Relaxed structures from a DFT study of Ag on Os's site at the I2 stacking fault on (0001) in Os (P63/mmc)

They can include metastable forms and reference structures, such as a clean host or a free molecule. Learned potentials proposed many of the starting structures, and made any amorphous part.

A guest at one site (AgOs143), relaxed in r2SCAN:
144
Lattice="8.2144 -4.7426 0 0 9.4852 0 -1.3691 -0.7904 25.9871" pbc="T T T"
Os 6.845 -3.953 2.11
Os 2.737 -1.58 2.108
Os 5.476 -1.582 2.113
Os 1.368 0.79 2.123
Os 4.106 0.79 2.11
Os 6.844 0.79 2.113
Os 0 3.161 2.108
Os 2.737 3.161 2.11
Os 5.475 3.161 2.111
Os 1.368 5.533 2.113
Os 4.106 5.532 2.113
Os -0.001 7.905 2.11
Os 4.107 -2.372 4.271
Os 6.844 -2.371 4.278
Os -0.002 -0.001 4.269
Os 2.739 -0.001 4.27
Os 5.476 -0.001 4.27
Os 1.368 2.373 4.27
Os 4.107 2.371 4.278
Os 6.843 2.37 4.27
Os -0.001 4.743 4.271
Os 2.737 4.743 4.27
Os 5.474 4.741 4.27
Os 1.368 7.113 4.278
Os 6.845 -3.955 6.433
Os 2.741 -1.58 6.432
Os 5.482 -1.585 6.448
Os 1.369 0.79 6.43
Os 4.108 0.787 6.434
Os 6.846 0.791 6.438
Os 0.002 3.163 6.432
Os 2.736 3.164 6.434
Os 5.471 3.159 6.445
Os 1.369 5.54 6.448
Os 4.108 5.533 6.438
Os -0.003 7.905 6.433
Os -0.005 -0.003 8.548
Os 4.111 -2.372 8.573
Os 6.863 -2.381 8.593
Os 2.744 -0.001 8.55
Os 5.481 -0.001 8.572
Os 1.371 2.377 8.55
Os 4.092 2.363 8.592
Os 6.843 2.371 8.572
Os 0.002 4.746 8.573
Os 2.739 4.747 8.572
Os 5.475 4.741 8.572
Os 1.369 7.134 8.593
Os 5.472 -1.585 10.742
Os 6.842 0.789 10.731
Os 5.473 3.16 10.741
Os 1.363 5.531 10.742
Os 4.105 5.531 10.731
Os 6.765 -3.972 10.752
Os 2.79 -1.638 10.752
Ag 1.367 0.789 10.806
Os 4.181 0.771 10.753
Os -0.024 3.235 10.752
Os 2.758 3.235 10.753
Os -0.057 7.845 10.752
Os 5.503 -3.151 13.008
Os 4.087 -0.776 12.982
Os 6.853 -0.81 13.007
Os 2.79 1.611 13.05
Os 5.457 1.589 13.007
Os 1.372 3.927 12.982
Os 4.105 3.932 13.007
Os 6.873 3.968 12.984
Os 0.023 6.341 13.008
Os 2.725 6.34 13.007
Os 1.371 -0.844 13.051
Os -0.045 1.61 13.051
Os 4.108 -2.373 15.168
Os 6.841 -2.368 15.163
Os -0.001 0 15.166
Os 2.737 0 15.165
Os 5.476 -0.002 15.168
Os 1.368 2.371 15.165
Os 4.111 2.373 15.164
Os 6.843 2.371 15.168
Os -0.001 4.744 15.168
Os 2.737 4.744 15.168
Os 5.474 4.741 15.168
Os 1.369 7.109 15.163
Os 5.475 -3.163 17.309
Os 1.369 -0.789 17.309
Os 4.107 -0.79 17.3
Os 6.846 -0.789 17.308
Os 0.001 1.58 17.309
Os 2.737 1.58 17.309
Os 5.477 1.579 17.308
Os 1.369 3.952 17.3
Os 4.106 3.954 17.308
Os 6.846 3.953 17.301
Os -0.002 6.323 17.309
Os 2.74 6.323 17.308
Os 4.109 -2.371 19.477
Os 6.846 -2.371 19.469
Os 0 0 19.477
Os 2.739 0 19.475
Os 5.476 0 19.477
Os 1.37 2.372 19.475
Os 4.108 2.372 19.47
Os 6.846 2.373 19.475
Os 0.001 4.744 19.477
Os 2.738 4.743 19.477
Os 5.478 4.742 19.475
Os 1.37 7.114 19.469
Os 5.478 -3.162 21.634
Os 1.37 -0.79 21.633
Os 4.108 -0.79 21.629
Os 6.846 -0.79 21.632
Os 0.001 1.581 21.633
Os 2.739 1.581 21.635
Os 5.477 1.581 21.632
Os 1.37 3.953 21.629
Os 4.108 3.953 21.632
Os 6.847 3.953 21.629
Os 0.001 6.325 21.634
Os 2.739 6.324 21.632
Os 4.108 -2.371 23.788
Os 6.846 -2.371 23.783
Os 0 0 23.791
Os 2.739 0 23.786
Os 5.476 0 23.788
Os 1.37 2.372 23.786
Os 4.107 2.371 23.783
Os 6.845 2.371 23.786
Os 0 4.743 23.788
Os 2.738 4.742 23.788
Os 5.476 4.742 23.786
Os 1.369 7.114 23.783
Os 5.476 -3.162 25.947
Os 1.369 -0.79 25.943
Os 4.107 -0.791 25.945
Os 6.845 -0.791 25.947
Os 0 1.581 25.943
Os 2.738 1.581 25.949
Os 5.476 1.581 25.946
Os 1.369 3.952 25.945
Os 4.107 3.952 25.946
Os 6.846 3.952 25.94
Os 0 6.324 25.947
Os 2.738 6.323 25.947

A guest at one site (AgOs143), relaxed in r2SCAN:
144
Lattice="8.2144 -4.7426 0 0 9.4852 0 -1.3691 -0.7904 25.9871" pbc="T T T"
Os 6.842 -3.951 2.11
Os 2.736 -1.58 2.118
Os 5.475 -1.582 2.111
Os 1.371 0.792 2.108
Os 4.106 0.791 2.11
Os 6.845 0.79 2.108
Os 0 3.16 2.118
Os 2.738 3.161 2.11
Os 5.477 3.162 2.119
Os 1.368 5.533 2.111
Os 4.107 5.533 2.108
Os -0.001 7.901 2.11
Os 4.103 -2.37 4.278
Os 6.842 -2.368 4.264
Os -0.001 0 4.273
Os 2.743 0.002 4.264
Os 5.476 0 4.27
Os 1.373 2.374 4.264
Os 4.11 2.373 4.276
Os 6.844 2.365 4.265
Os -0.001 4.738 4.278
Os 2.738 4.742 4.27
Os 5.47 4.745 4.265
Os 1.37 7.109 4.264
Os 6.837 -3.948 6.387
Os 2.728 -1.574 6.443
Os 5.472 -1.576 6.436
Os 1.379 0.796 6.387
Os 4.113 0.792 6.436
Os 6.843 0.786 6.437
Os 0.001 3.15 6.443
Os 2.742 3.166 6.436
Os 5.487 3.168 6.443
Os 1.371 5.527 6.436
Os 4.102 5.534 6.437
Os -0.001 7.895 6.387
Os 4.106 -2.369 8.582
Os 6.832 -2.349 8.583
Ag 0 0 8.626
Os 2.764 0.001 8.584
Os 5.478 0.001 8.585
Os 6.835 2.35 8.584
Os 1.383 2.393 8.584
Os 4.11 2.373 8.58
Os 0.001 4.741 8.582
Os 2.74 4.743 8.585
Os 5.452 4.744 8.584
Os 1.381 7.092 8.583
Os 2.716 -1.576 10.73
Os -0.007 3.14 10.73
Os 5.484 3.166 10.729
Os 6.774 -3.913 10.826
Os 5.47 -1.6 10.752
Os 1.44 0.831 10.826
Os 4.093 0.804 10.753
Os 6.861 0.793 10.753
Os 2.743 3.142 10.753
Os 1.349 5.537 10.752
Os 4.117 5.545 10.753
Os -0.001 7.822 10.826
Os 5.481 -3.167 12.988
Os 1.357 -0.778 12.997
Os 4.127 -0.783 13.012
Os 6.838 -0.774 13.011
Os 0.005 1.564 12.997
Os 2.728 1.575 12.988
Os 5.477 1.566 13.009
Os 1.386 3.966 13.012
Os 4.095 3.961 13.009
Os 6.865 3.963 13.003
Os -0.002 6.33 12.988
Os 2.748 6.309 13.011
Os 4.098 -2.367 15.172
Os 6.842 -2.37 15.171
Os -0.001 0 15.171
Os 2.739 -0.001 15.17
Os 5.476 -0.001 15.161
Os 1.369 2.372 15.17
Os 4.113 2.375 15.174
Os 6.844 2.37 15.17
Os -0.001 4.733 15.172
Os 2.737 4.742 15.161
Os 5.474 4.742 15.17
Os 1.368 7.111 15.171
Os 5.475 -3.16 17.302
Os 1.369 -0.792 17.306
Os 4.107 -0.79 17.311
Os 6.845 -0.791 17.31
Os -0.001 1.581 17.306
Os 2.739 1.582 17.301
Os 5.476 1.581 17.307
Os 1.369 3.952 17.311
Os 4.107 3.952 17.307
Os 6.844 3.951 17.31
Os 0.001 6.322 17.302
Os 2.737 6.323 17.31
Os 4.108 -2.371 19.473
Os 6.846 -2.371 19.476
Os 0 0 19.469
Os 2.738 0.001 19.472
Os 5.477 0 19.466
Os 1.37 2.37 19.472
Os 4.109 2.372 19.475
Os 6.846 2.373 19.472
Os 0 4.743 19.473
Os 2.739 4.743 19.466
Os 5.478 4.742 19.472
Os 1.37 7.115 19.476
Os 5.477 -3.162 21.628
Os 1.369 -0.789 21.631
Os 4.108 -0.79 21.632
Os 6.846 -0.79 21.632
Os 0.001 1.581 21.631
Os 2.738 1.581 21.629
Os 5.478 1.581 21.631
Os 1.37 3.953 21.632
Os 4.108 3.953 21.631
Os 6.846 3.953 21.641
Os 0.001 6.324 21.628
Os 2.739 6.323 21.632
Os 4.107 -2.371 23.786
Os 6.845 -2.371 23.788
Os 0.002 0.001 23.78
Os 2.738 0 23.785
Os 5.476 0 23.782
Os 1.369 2.371 23.785
Os 4.107 2.371 23.788
Os 6.845 2.37 23.782
Os 0.001 4.742 23.786
Os 2.738 4.742 23.782
Os 5.475 4.743 23.782
Os 1.369 7.113 23.788
Os 5.476 -3.162 25.938
Os 1.368 -0.79 25.938
Os 4.107 -0.79 25.945
Os 6.845 -0.791 25.944
Os 0 1.58 25.938
Os 2.739 1.581 25.942
Os 5.476 1.582 25.939
Os 1.369 3.952 25.945
Os 4.108 3.952 25.939
Os 0 6.324 25.938
Os 2.738 6.324 25.944
Os 6.846 3.952 25.95

A guest at one site (AgOs143), relaxed in r2SCAN:
144
Lattice="8.2144 -4.7426 0 0 9.4852 0 -1.3691 -0.7904 25.9871" pbc="T T T"
Os 6.839 -3.954 2.107
Os 2.741 -1.585 2.106
Os 5.48 -1.584 2.115
Os 1.368 0.79 2.11
Os 4.112 0.789 2.106
Os 6.845 0.79 2.109
Os -0.003 3.166 2.106
Os 2.739 3.167 2.106
Os 5.471 3.159 2.115
Os 1.368 5.538 2.115
Os 4.107 5.533 2.109
Os -0.005 7.9 2.107
Os -0.014 -0.008 4.219
Os 2.751 -0.008 4.217
Os 1.369 2.386 4.217
Os 4.111 -2.372 4.268
Os 6.852 -2.376 4.28
Os 5.479 -0.003 4.268
Os 4.099 2.367 4.279
Os 6.84 2.37 4.268
Os 0.001 4.747 4.268
Os 2.737 4.747 4.268
Os 5.472 4.738 4.268
Os 1.368 7.123 4.28
Os 6.813 -3.956 6.446
Os 2.759 -1.608 6.446
Os 5.476 -1.58 6.446
Ag 1.37 0.791 6.424
Os 4.141 0.787 6.445
Os 6.846 0.791 6.444
Os -0.013 3.194 6.446
Os 2.752 3.192 6.445
Os 5.477 3.162 6.447
Os 1.369 5.532 6.446
Os 4.108 5.533 6.444
Os -0.019 7.878 6.446
Os 4.115 -2.375 8.593
Os 6.853 -2.374 8.579
Os -0.003 -0.002 8.637
Os 2.742 0 8.638
Os 5.485 -0.003 8.593
Os 1.371 2.374 8.638
Os 4.103 2.369 8.578
Os 6.839 2.367 8.594
Os 5.469 4.74 8.594
Os 0.001 4.752 8.593
Os 2.74 4.751 8.593
Os 1.371 7.122 8.579
Os 5.468 -1.579 10.746
Os 5.477 3.162 10.748
Os 1.366 5.525 10.746
Os 6.84 -3.97 10.754
Os 2.749 -1.577 10.755
Os 1.362 0.786 10.754
Os 4.108 0.772 10.752
Os 6.839 0.787 10.753
Os 0.009 3.169 10.755
Os 2.723 3.172 10.752
Os 4.101 5.529 10.753
Os -0.018 7.908 10.754
Os 5.486 -3.156 13.009
Os 1.375 -0.805 13.01
Os 4.106 -0.787 13.003
Os 6.85 -0.796 13.008
Os -0.01 1.593 13.01
Os 2.756 1.591 13.012
Os 5.475 1.589 13.008
Os 1.372 3.95 13.003
Os 4.113 3.947 13.008
Os 6.849 3.954 13.004
Os 0.01 6.33 13.009
Os 2.736 6.33 13.008
Os 4.107 -2.373 15.167
Os 6.844 -2.371 15.166
Os -0.001 0 15.166
Os 2.737 -0.001 15.164
Os 5.476 -0.001 15.168
Os 1.368 2.371 15.164
Os 4.107 2.371 15.167
Os 6.844 2.37 15.166
Os -0.001 4.743 15.167
Os 2.737 4.743 15.168
Os 5.474 4.742 15.166
Os 1.368 7.113 15.166
Os 5.476 -3.163 17.305
Os 1.368 -0.79 17.304
Os 4.106 -0.791 17.302
Os 6.845 -0.79 17.305
Os 0 1.58 17.304
Os 2.736 1.58 17.305
Os 5.476 1.58 17.304
Os 1.369 3.951 17.302
Os 4.106 3.952 17.304
Os 6.846 3.953 17.301
Os -0.001 6.324 17.305
Os 2.738 6.323 17.305
Os 4.109 -2.37 19.472
Os 6.846 -2.371 19.47
Os 0 0 19.478
Os 2.74 0 19.471
Os 5.477 0 19.472
Os 1.37 2.373 19.471
Os 4.108 2.372 19.47
Os 6.845 2.372 19.471
Os 0.001 4.743 19.472
Os 2.738 4.743 19.472
Os 5.477 4.742 19.471
Os 1.37 7.115 19.47
Os 5.477 -3.162 21.63
Os 1.37 -0.79 21.628
Os 4.108 -0.791 21.629
Os 6.846 -0.79 21.629
Os 0.001 1.581 21.628
Os 2.739 1.581 21.631
Os 5.477 1.581 21.629
Os 1.369 3.953 21.629
Os 4.108 3.952 21.629
Os 6.846 3.953 21.628
Os 0 6.324 21.63
Os 2.739 6.324 21.629
Os 4.108 -2.372 23.783
Os 6.846 -2.371 23.779
Os 0 0 23.79
Os 2.738 0 23.779
Os 5.476 0 23.783
Os 1.369 2.372 23.779
Os 4.107 2.371 23.782
Os 6.845 2.372 23.779
Os 0 4.743 23.783
Os 2.738 4.743 23.783
Os 5.476 4.742 23.779
Os 1.37 7.114 23.779
Os 5.477 -3.163 25.945
Os 1.372 -0.792 25.941
Os 4.107 -0.791 25.943
Os 6.846 -0.79 25.943
Os 0 1.584 25.941
Os 2.737 1.58 25.945
Os 5.476 1.581 25.942
Os 1.368 3.952 25.943
Os 4.107 3.952 25.942
Os 6.842 3.95 25.94
Os 0 6.325 25.945
Os 2.739 6.324 25.943

A guest at one site (AgOs143), relaxed in r2SCAN:
144
Lattice="8.2144 -4.7426 0 0 9.4852 0 -1.3691 -0.7904 25.9871" pbc="T T T"
Os 6.813 -3.955 2.116
Os 2.755 -1.607 2.116
Os 5.474 -1.58 2.115
Ag 1.369 0.79 2.12
Os 4.138 0.788 2.116
Os 6.844 0.79 2.116
Os -0.014 3.19 2.116
Os 2.752 3.19 2.116
Os 5.477 3.162 2.115
Os 1.368 5.531 2.115
Os 4.106 5.532 2.116
Os -0.018 7.878 2.116
Os 4.111 -2.373 4.283
Os 6.853 -2.376 4.269
Os -0.014 -0.008 4.335
Os 2.751 -0.008 4.336
Os 5.479 -0.003 4.284
Os 1.369 2.386 4.336
Os 4.099 2.367 4.269
Os 6.84 2.37 4.284
Os 0.001 4.746 4.283
Os 2.737 4.746 4.284
Os 5.472 4.739 4.284
Os 1.369 7.123 4.269
Os 5.482 -1.584 6.443
Os 1.369 0.79 6.449
Os 5.472 3.159 6.444
Os 1.369 5.539 6.443
Os 6.84 -3.952 6.455
Os 2.741 -1.585 6.456
Os 4.113 0.79 6.455
Os 6.846 0.791 6.45
Os -0.002 3.167 6.456
Os 2.741 3.167 6.455
Os 4.108 5.534 6.45
Os -0.002 7.9 6.455
Os 4.109 -2.371 8.589
Os 6.846 -2.37 8.587
Os -0.002 -0.001 8.591
Os 2.742 -0.001 8.591
Os 5.477 0 8.59
Os 1.37 2.375 8.591
Os 4.108 2.372 8.586
Os 6.846 2.372 8.59
Os 0.002 4.744 8.589
Os 2.739 4.744 8.59
Os 5.477 4.743 8.59
Os 1.37 7.114 8.587
Os 5.472 -1.581 10.749
Os 1.364 0.787 10.742
Os 6.84 0.787 10.749
Os 1.367 5.53 10.749
Os 4.102 5.53 10.749
Os 6.843 -3.96 10.756
Os 2.739 -1.581 10.756
Os 4.106 0.785 10.755
Os 0 3.162 10.756
Os 2.732 3.163 10.755
Os 5.473 3.16 10.751
Os -0.008 7.906 10.756
Os 5.484 -3.161 13.003
Os 1.376 -0.793 13.001
Os 4.107 -0.788 12.999
Os 6.852 -0.792 13.001
Os 0.001 1.588 13.001
Os 2.743 1.584 13.005
Os 5.477 1.585 13.001
Os 1.371 3.951 12.999
Os 4.112 3.951 13.001
Os 6.847 3.953 12.998
Os 0.004 6.329 13.003
Os 2.74 6.33 13.001
Os 4.107 -2.372 15.162
Os 6.845 -2.372 15.161
Os -0.002 -0.001 15.167
Os 2.737 0 15.161
Os 5.476 -0.001 15.162
Os 1.368 2.371 15.161
Os 4.106 2.371 15.162
Os 6.844 2.37 15.162
Os -0.001 4.743 15.162
Os 2.737 4.743 15.162
Os 5.475 4.742 15.162
Os 1.368 7.114 15.161
Os 5.475 -3.162 17.303
Os 1.369 -0.79 17.298
Os 4.107 -0.791 17.3
Os 6.845 -0.79 17.301
Os 0 1.58 17.298
Os 2.737 1.58 17.302
Os 5.476 1.58 17.3
Os 1.369 3.952 17.3
Os 4.106 3.953 17.3
Os 6.845 3.952 17.298
Os -0.001 6.323 17.303
Os 2.738 6.323 17.301
Os 4.108 -2.371 19.467
Os 6.847 -2.371 19.462
Os 0 0 19.476
Os 2.738 0 19.462
Os 5.477 0 19.469
Os 1.369 2.372 19.462
Os 4.108 2.371 19.466
Os 6.845 2.373 19.463
Os 0.001 4.744 19.467
Os 2.739 4.743 19.469
Os 5.477 4.742 19.463
Os 1.37 7.115 19.462
Os 5.478 -3.162 21.631
Os 1.372 -0.791 21.624
Os 4.108 -0.79 21.625
Os 6.846 -0.79 21.626
Os 0.001 1.584 21.624
Os 2.738 1.581 21.631
Os 5.477 1.581 21.625
Os 1.369 3.953 21.625
Os 4.108 3.952 21.625
Os 6.844 3.951 21.624
Os 0.001 6.325 21.631
Os 2.739 6.324 21.626
Os 4.112 -2.374 23.787
Os 6.844 -2.366 23.775
Os 0 0 23.781
Os 2.744 -0.001 23.775
Os 5.476 0 23.781
Os 1.371 2.377 23.775
Os 4.103 2.369 23.786
Os 6.841 2.367 23.776
Os 0 4.747 23.787
Os 2.738 4.743 23.781
Os 5.471 4.741 23.776
Os 1.373 7.11 23.775
Os 1.38 -0.796 25.889
Os 4.111 -0.793 25.94
Os 6.847 -0.786 25.94
Os 0.001 1.594 25.889
Os 5.472 1.579 25.94
Os 4.103 3.949 25.94
Os 6.834 3.946 25.889
Os 1.369 3.957 25.94
Os 2.743 6.322 25.94
Os 5.484 -3.167 25.952
Os 2.73 1.576 25.952
Os 0 6.333 25.952

A guest at one site (AgOs143), relaxed in r2SCAN:
144
Lattice="8.2144 -4.7426 0 0 9.4852 0 -1.3691 -0.7904 25.9871" pbc="T T T"
Os 2.729 -1.576 2.11
Os 5.47 -1.58 2.124
Os 4.111 0.794 2.124
Os 6.845 0.785 2.124
Os 0 3.152 2.11
Os 2.743 3.163 2.124
Os 5.484 3.166 2.11
Os 1.367 5.528 2.124
Os 4.102 5.536 2.124
Os 6.833 -3.947 2.172
Os 1.38 0.797 2.172
Os -0.001 7.891 2.172
Os 4.102 -2.369 4.275
Os 6.841 -2.368 4.287
Os 0 0 4.28
Os 2.743 0.002 4.286
Os 5.476 0 4.28
Os 1.373 2.375 4.286
Os 4.111 2.373 4.277
Os 6.844 2.365 4.287
Os -0.001 4.737 4.275
Os 2.738 4.742 4.28
Os 5.47 4.744 4.287
Os 1.37 7.109 4.287
Os 2.739 -1.58 6.445
Os 5.477 -1.58 6.449
Os 4.108 0.79 6.45
Os 0.001 3.162 6.445
Os 2.739 3.163 6.45
Os 5.477 3.162 6.445
Os 1.37 5.533 6.449
Os 6.843 -3.951 6.451
Os 1.372 0.792 6.452
Os 6.846 0.791 6.451
Os 4.108 5.534 6.451
Os 0 7.902 6.451
Os 4.108 -2.37 8.589
Os 6.846 -2.372 8.593
Os 0.001 0.001 8.581
Os 2.739 0.001 8.592
Os 5.477 0 8.588
Os 1.37 2.371 8.592
Os 4.108 2.372 8.589
Os 6.847 2.372 8.592
Os 0.001 4.742 8.589
Os 2.739 4.743 8.588
Os 5.478 4.743 8.592
Os 1.369 7.114 8.593
Os 6.839 -3.951 10.749
Os 2.732 -1.584 10.745
Os 5.474 -1.584 10.747
Os 4.102 0.79 10.747
Os 6.843 0.79 10.748
Os -0.005 3.158 10.745
Os 2.735 3.158 10.747
Os 5.469 3.158 10.744
Os 1.365 5.533 10.747
Os 4.106 5.531 10.748
Os -0.002 7.899 10.749
Os 1.367 0.789 10.752
Os 5.478 -3.162 12.999
Os 1.372 -0.784 13
Os 4.113 -0.786 13.001
Os 6.847 -0.785 13.002
Os 0.007 1.58 13
Os 2.738 1.581 13
Os 5.482 1.58 13.001
Os 1.375 3.955 13.001
Os 4.109 3.958 13.001
Os 6.851 3.956 13.01
Os 0.001 6.325 12.999
Os 2.744 6.323 13.002
Os 4.106 -2.371 15.161
Os 6.844 -2.371 15.161
Os -0.001 -0.001 15.157
Os 2.738 -0.001 15.16
Os 5.475 -0.001 15.16
Os 1.368 2.371 15.16
Os 4.107 2.371 15.162
Os 6.844 2.371 15.158
Os -0.001 4.741 15.161
Os 2.737 4.742 15.16
Os 5.475 4.742 15.158
Os 1.368 7.113 15.161
Os 5.476 -3.162 17.294
Os 1.368 -0.79 17.294
Os 4.107 -0.791 17.299
Os 6.845 -0.791 17.298
Os 0 1.58 17.294
Os 2.738 1.581 17.297
Os 5.476 1.581 17.295
Os 1.368 3.952 17.299
Os 4.107 3.952 17.295
Os 6.845 3.952 17.306
Os 0 6.323 17.294
Os 2.737 6.324 17.298
Os 4.107 -2.372 19.467
Os 6.846 -2.372 19.471
Os 0.004 0.002 19.463
Os 2.739 0.002 19.466
Os 5.478 0 19.466
Os 1.371 2.371 19.466
Os 4.109 2.372 19.472
Os 6.846 2.368 19.463
Os 0 4.743 19.467
Os 2.739 4.744 19.466
Os 5.474 4.745 19.463
Os 1.369 7.115 19.471
Os 5.474 -3.158 21.621
Os 1.375 -0.789 21.621
Os 4.108 -0.79 21.625
Os 6.846 -0.795 21.632
Os 0.004 1.585 21.621
Os 2.743 1.584 21.631
Os 5.476 1.577 21.621
Os 1.37 3.953 21.625
Os 4.103 3.954 21.621
Os 6.847 3.953 21.624
Os 0.002 6.32 21.621
Os 2.734 6.326 21.632
Os 0.012 0.007 23.731
Os 6.844 2.359 23.73
Os 5.465 4.748 23.73
Os 4.102 -2.369 23.778
Os 6.845 -2.382 23.792
Os 2.743 0.003 23.778
Os 5.476 -0.005 23.778
Os 1.374 2.374 23.778
Os 4.115 2.376 23.791
Os 0 4.737 23.778
Os 2.734 4.745 23.778
Os 1.36 7.119 23.792
Os 5.456 -3.134 25.947
Os 1.402 -0.787 25.947
Os 4.107 -0.79 25.948
Os 6.845 -0.79 25.947
Os 0.019 1.608 25.947
Os 2.738 1.581 25.948
Os 5.461 1.55 25.947
Os 1.369 3.952 25.948
Os 4.073 3.955 25.947
Ag 6.845 3.952 25.944
Os 0.014 6.292 25.947
Os 2.738 6.323 25.947
